Relaxed structures: Fm-3m ThGe(100) on I4/m Nb4N5(001)

5 cells of ThGe(100) on 2 of Nb4N5(001), with [031] along [110]; the film is strained by +1.1% and +1.1% in the plane and +0.0% along its normal. The learned potential PET-MAD placed the film on the substrate, for up to three pairs of terminations. DFT then relaxed up to 6 Å on each side of the interface, with the rest of the substrate held and the rest of the film rigid, and the same atoms of each slab alone.

The interface (20 Ge, 60 N, 48 Nb and 20 Th atoms), relaxed in r2SCAN+rVV10:
148
Lattice="6.8657 6.8657 0 -6.8657 6.8657 0 0 0 35.84" pbc="T T F"
N -3.431 3.431 6.677
N -3.431 10.297 6.677
N 0.688 2.153 6.815
N -0.681 4.706 6.814
N -4.709 6.18 6.816
N 2.157 6.18 6.816
N -2.16 7.548 6.816
N 4.706 7.548 6.816
N 0.688 9.019 6.815
N -0.681 11.572 6.814
Nb -1.376 2.652 7.006
Nb 1.38 4.209 7.009
Nb -2.656 5.482 7.01
Nb 4.21 5.482 7.01
Nb -4.21 8.245 7.005
Nb 2.656 8.245 7.005
Nb -1.376 9.518 7.006
Nb 1.38 11.075 7.009
Nb 0.677 1.942 8.995
N -1.384 2.782 8.97
N 1.382 4.081 8.973
Nb -0.676 4.92 8.992
N -2.781 5.483 8.972
N 4.085 5.483 8.972
Nb -4.92 6.186 8.995
Nb 1.946 6.186 8.995
N -6.864 6.863 9.025
N 0.001 6.863 9.025
Nb -1.946 7.544 8.998
Nb 4.92 7.544 8.998
N -4.084 8.248 8.971
N 2.782 8.248 8.971
Nb 0.677 8.808 8.995
N -1.384 9.647 8.97
N 1.382 10.947 8.973
Nb -0.676 11.785 8.992
N 0.649 2.121 11.14
Nb -1.478 2.711 11.124
N -3.431 3.43 11.141
Nb 1.478 4.153 11.127
N -0.651 4.746 11.138
Nb -2.715 5.386 11.126
Nb 4.15 5.386 11.126
N -4.752 6.22 11.14
N 2.114 6.22 11.14
N -2.116 7.51 11.14
N 4.749 7.51 11.14
Nb -4.152 8.34 11.125
Nb 2.713 8.34 11.125
N 0.649 8.987 11.14
Nb -1.478 9.576 11.124
N -3.431 10.296 11.141
Nb 1.478 11.019 11.127
N -0.651 11.612 11.138
N -1.321 2.799 13.223
N 1.326 4.083 13.249
N -2.782 5.538 13.249
N 4.064 5.543 13.223
N -4.065 8.185 13.223
N 2.78 8.19 13.25
N -1.326 9.645 13.249
N 1.321 10.929 13.224
Nb 0.727 1.941 13.306
Nb -0.708 4.907 13.32
Nb -4.923 6.137 13.305
Nb 1.956 6.158 13.32
N -0.001 6.864 13.303
N 6.865 6.864 13.288
Nb -1.957 7.57 13.32
Nb 4.922 7.592 13.306
Nb 0.706 8.82 13.32
Nb -0.728 11.786 13.305
Nb -1.493 2.703 15.347
Nb 4.16 5.371 15.347
Nb -4.162 8.354 15.346
Nb 1.49 11.025 15.347
N 0.639 2.101 15.434
N -0.637 4.734 15.41
N -4.763 6.223 15.435
N 2.129 6.228 15.41
N -2.13 7.5 15.41
N 4.762 7.504 15.434
N 0.635 8.994 15.41
N -3.434 10.296 15.409
N 3.432 10.297 15.41
N -0.641 11.626 15.434
Nb 1.479 4.136 15.454
Nb -2.728 5.384 15.454
Nb 2.727 8.344 15.454
Nb -1.481 9.591 15.455
N -0.001 6.863 17.242
N -1.297 2.79 17.436
N 4.073 5.568 17.437
N -4.075 8.159 17.436
N 1.295 10.937 17.437
Nb 0.719 1.962 17.538
Nb -0.725 4.925 17.494
Nb -4.903 6.145 17.54
Nb 1.936 6.139 17.494
Nb -1.937 7.587 17.494
Nb 4.902 7.584 17.537
Nb 0.723 8.799 17.494
Nb -0.721 11.765 17.537
N 6.864 6.864 17.566
N 1.317 4.086 17.657
N -2.777 5.546 17.656
N 2.776 8.18 17.657
N -1.318 9.64 17.657
Ge -1.315 2.739 19.593
Ge 4.121 5.548 19.589
Ge -4.124 8.176 19.589
Ge 1.313 10.985 19.586
Ge -0.001 6.862 19.826
Th 1.398 4.103 20.1
Th -2.759 5.463 20.099
Th 2.757 8.261 20.1
Th -1.4 9.62 20.1
Th -0.002 13.728 20.204
Th -1.356 2.734 23.112
Ge 1.39 4.105 23.104
Ge -2.755 5.466 23.104
Th 4.123 5.505 23.113
Th -0.002 6.859 23.091
Th -4.127 8.213 23.113
Ge 2.751 8.25 23.104
Ge -1.394 9.612 23.104
Th 1.352 10.984 23.113
Ge -0.002 13.724 23.167
Ge -1.379 2.741 26.102
Th 1.373 4.111 26.088
Th -2.746 5.485 26.088
Ge 4.113 5.487 26.102
Ge -0.006 6.86 26.102
Ge -4.126 8.233 26.102
Th 2.746 8.231 26.088
Th -1.373 9.604 26.088
Ge 1.367 10.98 26.102
Th 0 13.723 26.088
Th -1.374 2.736 29.027
Th 4.119 5.482 29.027
Th -0.001 6.855 29.027
Th -4.12 8.229 29.027
Th 1.372 10.975 29.027
Ge 1.373 4.11 29.189
Ge -2.747 5.483 29.189
Ge 2.746 8.229 29.189
Ge -1.374 9.602 29.189
Ge -0.001 13.722 29.189

The strained slab of Fm-3m ThGe(100) alone (20 Ge and 20 Th atoms), relaxed in r2SCAN+rVV10:
40
Lattice="6.8657 6.8657 0 -6.8657 6.8657 0 0 0 22.4" pbc="T T F"
Ge -1.347 2.802 6.622
Ge 4.145 5.548 6.621
Ge 0.026 6.921 6.621
Ge -4.093 8.294 6.621
Ge 1.399 11.041 6.621
Th 0.026 0.056 6.767
Th 1.399 4.175 6.767
Th -2.72 5.548 6.767
Th 2.773 8.295 6.767
Th -1.347 9.667 6.767
Ge 0.025 0.058 9.7
Th -1.347 2.803 9.674
Ge 1.398 4.177 9.7
Th 4.145 5.55 9.673
Ge -2.721 5.551 9.7
Th 0.026 6.923 9.673
Th -4.093 8.296 9.673
Ge 2.771 8.297 9.7
Ge -1.348 9.67 9.7
Th 1.399 11.042 9.673
Th 0.028 0.054 12.693
Ge -1.351 2.803 12.707
Th 1.401 4.174 12.693
Th -2.718 5.547 12.693
Ge 4.141 5.55 12.707
Ge 0.022 6.923 12.707
Ge -4.097 8.296 12.707
Th 2.774 8.293 12.693
Th -1.345 9.666 12.693
Ge 1.395 11.042 12.707
Th -1.346 2.798 15.632
Th 4.147 5.545 15.632
Th 0.028 6.918 15.632
Th -4.092 8.291 15.632
Th 1.401 11.037 15.632
Ge 0.028 0.053 15.794
Ge 1.401 4.172 15.794
Ge -2.719 5.545 15.794
Ge 2.774 8.292 15.794
Ge -1.345 9.665 15.794
